Relaxed structures: Pnma YCrO3(110) on P63mc ZnO(10-10)

1 cell of YCrO3(110) on 3 of ZnO(10-10), with [001] along [0001]; the film is strained by +3.9% and −0.5% in the plane and −0.8% along its normal. The learned potential PET-MAD placed the film on the substrate, for up to three pairs of terminations. DFT then relaxed up to 6 Å on each side of the interface, with the rest of the substrate held and the rest of the film rigid, and the same atoms of each slab alone.

The interface (18 Cr, 102 O, 18 Y and 48 Zn atoms), relaxed in r2SCAN+rVV10:
186
Lattice="0 5.2019 0 -9.6961 0 0 0 0 56" pbc="T T F"
O -8.083 3.217 7.168
O -4.851 3.217 7.168
O -1.619 3.217 7.168
Zn -8.087 5.027 7.492
Zn -4.855 5.027 7.492
Zn -1.623 5.027 7.492
Zn -6.467 2.608 7.97
Zn -3.235 2.608 7.97
Zn -0.003 2.608 7.97
O -6.471 0.644 8.097
O -3.239 0.644 8.097
O -0.007 0.644 8.097
O -6.465 3.235 9.927
O -3.233 3.235 9.927
O -0.001 3.235 9.927
Zn -6.465 5.194 9.999
Zn -3.233 5.194 9.999
Zn -0.001 5.194 9.999
Zn -8.081 2.624 10.844
Zn -4.849 2.624 10.844
Zn -1.617 2.624 10.844
O -8.081 0.644 10.876
O -4.849 0.644 10.876
O -1.617 0.644 10.876
Zn -8.08 0.002 12.73
Zn -4.848 0.002 12.73
Zn -1.616 0.002 12.73
O -8.08 3.228 12.73
O -4.848 3.228 12.73
O -1.616 3.228 12.73
O -6.464 0.627 13.663
O -3.232 0.627 13.663
O 0 0.627 13.663
Zn -6.464 2.603 13.663
Zn -3.232 2.603 13.663
Zn 0 2.603 13.663
Zn -6.464 0.002 15.529
Zn -3.232 0.002 15.529
Zn 0 0.002 15.529
O -6.464 3.228 15.529
O -3.232 3.228 15.529
O 0 3.228 15.529
O -8.08 0.627 16.462
O -4.848 0.627 16.462
O -1.616 0.627 16.462
Zn -8.08 2.603 16.462
Zn -4.848 2.603 16.462
Zn -1.616 2.603 16.462
Zn -8.08 0.002 18.328
Zn -4.848 0.002 18.328
Zn -1.616 0.002 18.328
O -8.08 3.228 18.328
O -4.848 3.228 18.328
O -1.616 3.228 18.328
O -6.464 0.627 19.261
O -3.232 0.627 19.261
O 0 0.627 19.261
Zn -6.464 2.603 19.261
Zn -3.232 2.603 19.261
Zn 0 2.603 19.261
Zn -6.464 0.002 21.127
Zn -3.232 0.002 21.127
Zn 0 0.002 21.127
O -6.464 3.228 21.127
O -3.232 3.228 21.127
O 0 3.228 21.127
O -8.08 0.627 22.06
O -4.848 0.627 22.06
O -1.616 0.627 22.06
Zn -8.08 2.603 22.06
Zn -4.848 2.603 22.06
Zn -1.616 2.603 22.06
Zn -4.742 0.012 23.917
Zn -1.711 0.024 23.936
O -8.069 3.234 23.895
O -4.752 3.245 23.918
O -1.724 3.252 23.921
Zn -8.093 0.008 23.957
Zn -6.408 2.573 24.703
Zn -0.052 2.59 24.685
O -6.392 0.61 24.76
O -0.07 0.627 24.789
O -3.244 0.677 25.057
Zn -3.242 2.675 25.051
O -0.02 3.227 26.501
O -6.364 3.153 26.552
Zn -6.247 5.119 26.583
Zn -0.207 0.01 26.68
Zn -3.214 0.178 26.996
O -3.262 3.361 26.972
O -8.042 0.385 27.142
Zn -8.062 2.405 27.163
Zn -1.502 2.8 27.698
O -1.596 0.865 27.884
Zn -4.951 2.672 27.854
O -4.933 0.682 27.965
O -8.084 2.101 29.069
O -0.436 4.028 29.063
Y -8.018 5.027 29.233
O -5.86 3.691 29.271
Cr -4.876 0.005 29.888
Cr -9.542 2.572 30.102
O -3.643 1.382 30.441
Y -1.782 5.158 30.612
O -6.489 0.463 30.849
O -9.372 0.824 31.054
Y -6.181 2.659 31.22
O -1.454 3.002 31.2
O -8.316 3.481 31.207
O -4.085 4.088 31.35
Cr -3.12 2.435 32.033
Cr -7.968 5.114 32.186
O -2.11 0.85 32.714
O -4.847 1.942 32.974
Y -0.121 2.396 32.972
O -6.569 4.122 33.191
O -7.668 1.508 33.264
O -9.42 4.552 33.407
Y -4.429 4.979 33.469
O -2.449 3.471 33.669
Cr -6.265 2.491 34.296
Cr -1.439 5.075 34.312
O -0.419 1.458 34.951
Y -8.065 5.196 35.105
O -3.136 0.432 35.252
O -5.952 0.889 35.425
O -4.888 3.496 35.393
O -7.736 3.025 35.569
Y -2.769 2.584 35.718
O -0.766 4.061 35.883
Cr -9.425 2.481 36.517
Cr -4.576 5.079 36.519
O -8.387 0.898 37.154
Y -6.388 2.373 37.319
O -1.418 1.938 37.469
O -4.268 1.463 37.643
O -3.202 4.07 37.612
O -6.018 4.528 37.785
Y -1.089 4.967 37.933
O -8.738 3.499 38.087
Cr -2.879 2.48 38.728
Cr -7.726 5.079 38.729
O -6.717 1.458 39.37
Y -4.666 5.196 39.524
O -9.434 0.432 39.671
O -2.553 0.889 39.844
O -1.489 3.496 39.811
O -4.337 3.025 39.988
Y -9.066 2.584 40.137
O -7.064 4.061 40.302
Cr -6.027 2.481 40.936
Cr -1.178 5.079 40.938
O -4.988 0.898 41.573
Y -2.989 2.373 41.738
O -7.716 1.938 41.888
O -9.5 4.07 42.031
O -0.869 1.463 42.062
O -2.62 4.528 42.204
Y -7.386 4.967 42.352
O -5.34 3.499 42.505
Cr -9.177 2.48 43.146
Cr -4.328 5.079 43.147
O -3.329 1.492 43.793
Y -1.33 0.01 43.943
O -6.023 0.413 44.084
O -7.76 3.463 44.153
O -8.905 0.858 44.276
Y -5.647 2.567 44.541
O -0.932 3.061 44.504
O -3.652 4.107 44.727
Cr -7.481 4.974 45.31
Cr -2.639 2.572 45.435
O -1.656 0.96 46.018
Y -9.278 2.175 46.275
O -7.212 1.352 46.387
O -4.308 2.01 46.359
O -6.096 3.975 46.383
O -8.89 4.292 46.577
Y -4.098 5.028 46.788
O -2.167 3.709 47.122
Cr -0.865 4.963 47.303
Cr -5.944 2.263 47.578
O -9.555 0.939 48.234
Y -7.453 5.019 48.326
O -5.412 0.631 48.372
O -7.074 3.006 48.784

The strained slab of Pnma YCrO3(110) alone (18 Cr, 54 O and 18 Y atoms), relaxed in r2SCAN+rVV10:
90
Lattice="0 5.2019 0 -9.6961 0 0 0 0 33.6" pbc="T T F"
O -8.425 1.958 6.78
O -0.405 4.303 7.167
Y -8.088 5.101 7.21
O -6.057 3.97 7.377
Cr -9.588 2.661 7.989
Cr -4.982 5.197 8.257
O -3.592 1.274 8.544
Y -1.698 5.15 8.795
O -6.614 0.637 8.94
O -9.38 0.961 9.158
O -8.37 3.556 9.17
Y -6.262 2.776 9.299
O -1.492 3.015 9.255
O -4.198 4.04 9.496
Cr -3.148 2.422 10.124
Cr -8.032 5.183 10.225
O -2.126 0.896 10.834
O -4.894 1.936 11.047
Y -0.143 2.417 11
O -6.623 4.148 11.243
O -7.715 1.539 11.356
O -9.471 4.581 11.454
Y -4.483 4.993 11.598
O -2.508 3.507 11.738
Cr -6.308 2.509 12.362
Cr -1.469 5.101 12.396
O -0.457 1.48 13.025
Y -8.102 0.016 13.179
O -3.173 0.454 13.327
O -5.989 0.911 13.499
O -4.925 3.518 13.467
O -7.773 3.047 13.643
Y -2.806 2.606 13.793
O -0.803 4.083 13.957
Cr -9.462 2.503 14.592
Cr -4.613 5.101 14.593
O -8.424 0.92 15.228
Y -6.425 2.395 15.393
O -1.455 1.96 15.543
O -4.305 1.485 15.717
O -3.239 4.092 15.686
O -6.055 4.55 15.86
Y -1.126 4.989 16.007
O -8.775 3.521 16.161
Cr -2.916 2.502 16.802
Cr -7.763 5.101 16.803
O -6.755 1.48 17.444
Y -4.704 0.016 17.598
O -9.471 0.454 17.745
O -2.59 0.911 17.918
O -1.527 3.518 17.885
O -4.374 3.047 18.062
Y -9.104 2.606 18.211
O -7.101 4.083 18.376
Cr -6.064 2.503 19.01
Cr -1.215 5.101 19.012
O -5.025 0.92 19.647
Y -3.026 2.395 19.812
O -7.753 1.96 19.962
O -0.907 1.485 20.136
O -9.537 4.092 20.105
O -2.657 4.55 20.278
Y -7.423 4.989 20.426
O -5.377 3.521 20.579
Cr -9.214 2.502 21.221
Cr -4.365 5.101 21.221
O -3.366 1.514 21.867
Y -1.367 0.032 22.017
O -6.06 0.435 22.158
O -7.797 3.485 22.227
O -8.943 0.88 22.35
Y -5.684 2.589 22.616
O -0.969 3.083 22.578
O -3.69 4.129 22.802
Cr -7.518 4.996 23.384
Cr -2.676 2.594 23.509
O -1.694 0.982 24.092
Y -9.315 2.197 24.349
O -4.345 2.032 24.433
O -7.25 1.374 24.461
O -6.133 3.997 24.457
O -8.928 4.314 24.651
Y -4.136 5.05 24.862
O -2.204 3.731 25.196
Cr -0.902 4.985 25.377
Cr -5.981 2.285 25.652
O -9.592 0.961 26.308
O -5.449 0.653 26.446
Y -7.49 5.041 26.4
O -7.111 3.028 26.858

The interface (18 Cr, 102 O, 18 Y and 48 Zn atoms), relaxed in r2SCAN+rVV10:
186
Lattice="0 5.2019 0 -9.6961 0 0 0 0 56" pbc="T T F"
O -8.083 3.217 7.197
O -4.851 3.217 7.197
O -1.619 3.217 7.197
Zn -8.087 5.027 7.521
Zn -4.855 5.027 7.521
Zn -1.623 5.027 7.521
Zn -6.467 2.608 7.999
Zn -3.235 2.608 7.999
Zn -0.003 2.608 7.999
O -6.471 0.644 8.126
O -3.239 0.644 8.126
O -0.007 0.644 8.126
O -6.465 3.235 9.956
O -3.233 3.235 9.956
O -0.001 3.235 9.956
Zn -6.465 5.194 10.028
Zn -3.233 5.194 10.028
Zn -0.001 5.194 10.028
O -8.081 0.644 10.905
O -4.849 0.644 10.905
O -1.617 0.644 10.905
Zn -8.081 2.624 10.873
Zn -4.849 2.624 10.873
Zn -1.617 2.624 10.873
Zn -8.08 0.002 12.759
Zn -4.848 0.002 12.759
Zn -1.616 0.002 12.759
O -8.08 3.228 12.759
O -4.848 3.228 12.759
O -1.616 3.228 12.759
O -6.464 0.627 13.692
O -3.232 0.627 13.692
O 0 0.627 13.692
Zn -6.464 2.603 13.692
Zn -3.232 2.603 13.692
Zn 0 2.603 13.692
Zn -6.464 0.002 15.558
Zn -3.232 0.002 15.558
Zn 0 0.002 15.558
O -6.464 3.228 15.558
O -3.232 3.228 15.558
O 0 3.228 15.558
O -8.08 0.627 16.491
O -4.848 0.627 16.491
O -1.616 0.627 16.491
Zn -8.08 2.603 16.491
Zn -4.848 2.603 16.491
Zn -1.616 2.603 16.491
Zn -8.08 0.002 18.357
Zn -4.848 0.002 18.357
Zn -1.616 0.002 18.357
O -8.08 3.228 18.357
O -4.848 3.228 18.357
O -1.616 3.228 18.357
O -6.464 0.627 19.29
O -3.232 0.627 19.29
O 0 0.627 19.29
Zn -6.464 2.603 19.29
Zn -3.232 2.603 19.29
Zn 0 2.603 19.29
Zn -6.464 0.002 21.156
Zn -3.232 0.002 21.156
Zn 0 0.002 21.156
O -6.464 3.228 21.156
O -3.232 3.228 21.156
O 0 3.228 21.156
O -8.08 0.627 22.089
O -4.848 0.627 22.089
O -1.616 0.627 22.089
Zn -8.08 2.603 22.089
Zn -4.848 2.603 22.089
Zn -1.616 2.603 22.089
O -1.738 3.243 23.941
Zn -1.819 5.2 23.891
Zn -8.002 0.049 23.986
O -4.863 3.216 23.971
O -8.044 3.262 23.967
Zn -4.827 5.199 23.997
O -0.09 0.734 24.466
Zn -0.042 2.666 24.751
Zn -6.464 2.591 24.924
Zn -3.28 2.566 24.947
O -6.391 0.614 24.982
O -3.261 0.586 25.092
Zn -0.38 0.059 26.197
O -0.168 3.329 26.601
O -3.4 3.178 26.833
O -6.489 3.135 26.885
Zn -6.5 5.147 26.945
O -8.364 0.499 26.956
Zn -3.19 5.145 27.093
Zn -8.222 2.344 27.397
Zn -4.918 2.271 27.6
O -1.472 0.733 27.691
Zn -1.706 2.676 27.673
O -4.831 0.417 28.055
Y -9.258 4.838 28.86
O -7.155 0.565 29.183
O -8.884 2.697 29.185
O -1.636 3.733 29.359
Cr -5.712 4.969 30.002
Cr -0.886 2.205 30.222
O -9.61 0.58 30.771
O -2.532 1.609 30.949
Y -7.573 2.018 30.904
O -4.384 3.893 31.112
O -5.454 1.188 31.175
O -7.116 4.189 31.233
Y -2.294 4.661 31.376
O -0.137 3.141 31.65
Cr -4.026 2.197 32.098
Cr -8.874 4.737 32.279
O -7.864 1.085 32.892
Y -5.773 4.836 33.001
O -0.882 0.056 33.171
O -3.683 0.573 33.31
O -2.676 3.153 33.262
O -5.488 2.676 33.453
Y -0.587 2.222 33.657
O -8.206 3.704 33.786
Cr -7.183 2.138 34.419
Cr -2.345 4.737 34.397
O -6.183 0.566 35.047
Y -4.132 2.03 35.2
O -8.899 1.593 35.348
O -2.018 1.135 35.52
O -0.955 3.731 35.488
O -3.802 4.202 35.664
Y -8.532 4.642 35.813
O -6.529 3.165 35.978
Cr -0.643 2.147 36.614
Cr -5.492 4.746 36.613
O -4.453 1.126 37.25
Y -2.454 4.854 37.415
O -7.181 0.086 37.565
O -0.335 0.562 37.739
O -8.965 3.156 37.707
O -2.085 2.699 37.881
Y -6.851 2.259 38.028
O -4.805 3.727 38.182
Cr -3.793 2.148 38.824
Cr -8.642 4.746 38.823
O -2.784 0.566 39.465
Y -0.733 2.03 39.619
O -5.5 1.593 39.766
O -8.316 1.135 39.939
O -7.252 3.731 39.907
O -0.404 4.202 40.083
Y -5.133 4.642 40.232
O -3.131 3.165 40.397
Cr -6.941 2.147 41.033
Cr -2.093 4.746 41.032
O -1.055 1.126 41.668
Y -8.752 4.854 41.833
O -3.783 0.086 41.983
O -5.567 3.156 42.126
O -6.632 0.562 42.157
O -8.383 2.699 42.299
Y -3.453 2.259 42.447
O -1.406 3.727 42.601
Cr -0.395 2.148 43.242
Cr -5.244 4.746 43.242
O -9.075 0.592 43.82
Y -6.993 2.053 44.011
O -2.124 1.595 44.19
O -4.925 1.103 44.413
O -3.906 3.682 44.361
O -6.717 4.215 44.477
Y -1.827 4.64 44.589
O -9.49 3.234 44.784
Cr -8.436 4.79 45.334
Cr -3.578 2.113 45.628
O -7.517 1.184 45.981
Y -5.407 4.782 46.317
O -0.445 0.253 46.359
O -2.145 3.133 46.487
O -3.258 0.416 46.612
Y -0.015 2.384 46.848
O -5.148 2.653 46.781
O -7.851 3.785 46.913
Cr -6.717 1.949 47.543
Cr -1.876 4.728 47.474
O -6.156 0.286 48.27
O -8.312 1.864 48.622
O -0.676 4.162 48.697
Y -8.255 4.848 48.734

The strained slab of Pnma YCrO3(110) alone (18 Cr, 54 O and 18 Y atoms), relaxed in r2SCAN+rVV10:
90
Lattice="0 5.2019 0 -9.6961 0 0 0 0 33.6" pbc="T T F"
Y -9.322 4.725 6.888
O -7.283 0.353 7.041
O -9.123 2.626 7.036
O -1.696 3.978 7.407
Cr -1.064 2.342 8.116
Cr -5.978 4.859 8.148
O -0.024 0.611 8.703
Y -7.806 1.957 8.767
O -2.702 1.695 8.912
O -5.663 1.179 9.143
O -4.573 3.923 9.153
O -7.343 4.132 9.237
Y -2.461 4.743 9.345
O -0.256 3.136 9.613
Cr -4.198 2.223 10.087
Cr -9.049 4.755 10.259
O -8.015 1.108 10.841
Y -5.946 4.862 11.033
O -1.051 0.086 11.136
O -2.843 3.177 11.246
O -3.859 0.606 11.3
O -5.653 2.701 11.449
Y -0.754 2.254 11.622
O -8.379 3.736 11.775
Cr -7.355 2.166 12.387
Cr -2.513 4.764 12.377
O -6.35 0.595 13.027
Y -4.299 2.059 13.18
O -9.066 1.621 13.328
O -2.186 1.164 13.5
O -1.122 3.759 13.468
O -3.97 4.23 13.644
Y -8.699 4.67 13.793
O -6.697 3.194 13.958
Cr -0.81 2.176 14.594
Cr -5.659 4.774 14.593
O -4.621 1.155 15.23
Y -2.622 4.882 15.395
O -7.349 0.115 15.544
O -0.502 0.59 15.718
O -9.133 3.185 15.687
O -2.252 2.727 15.861
Y -7.019 2.288 16.009
O -4.972 3.756 16.162
Cr -3.961 2.176 16.804
Cr -8.809 4.775 16.803
O -2.952 0.595 17.445
Y -0.901 2.059 17.599
O -5.668 1.621 17.746
O -8.484 1.164 17.919
O -7.42 3.759 17.887
O -0.572 4.23 18.063
Y -5.301 4.67 18.212
O -3.299 3.194 18.377
Cr -7.108 2.176 19.013
Cr -2.261 4.774 19.012
O -1.223 1.155 19.648
Y -8.92 4.882 19.813
O -3.95 0.115 19.963
O -6.8 0.59 20.137
O -5.734 3.185 20.106
O -8.55 2.727 20.279
Y -3.621 2.288 20.427
O -1.574 3.756 20.581
Cr -0.562 2.176 21.223
Cr -5.411 4.775 21.222
O -9.243 0.62 21.8
Y -7.161 2.082 21.991
O -2.292 1.624 22.17
O -4.074 3.711 22.341
O -5.092 1.131 22.393
O -6.885 4.244 22.457
Y -1.994 4.669 22.569
O -9.658 3.263 22.764
Cr -8.604 4.819 23.314
Cr -3.746 2.142 23.608
O -7.685 1.212 23.962
O -0.612 0.282 24.339
Y -5.575 4.811 24.297
O -2.312 3.162 24.467
O -3.426 0.445 24.592
Y -0.183 2.412 24.828
O -5.316 2.682 24.761
O -8.018 3.813 24.893
Cr -6.885 1.978 25.523
Cr -2.043 4.756 25.454
O -6.324 0.314 26.25
O -8.479 1.892 26.602
O -0.844 4.191 26.677
Y -8.423 4.876 26.714
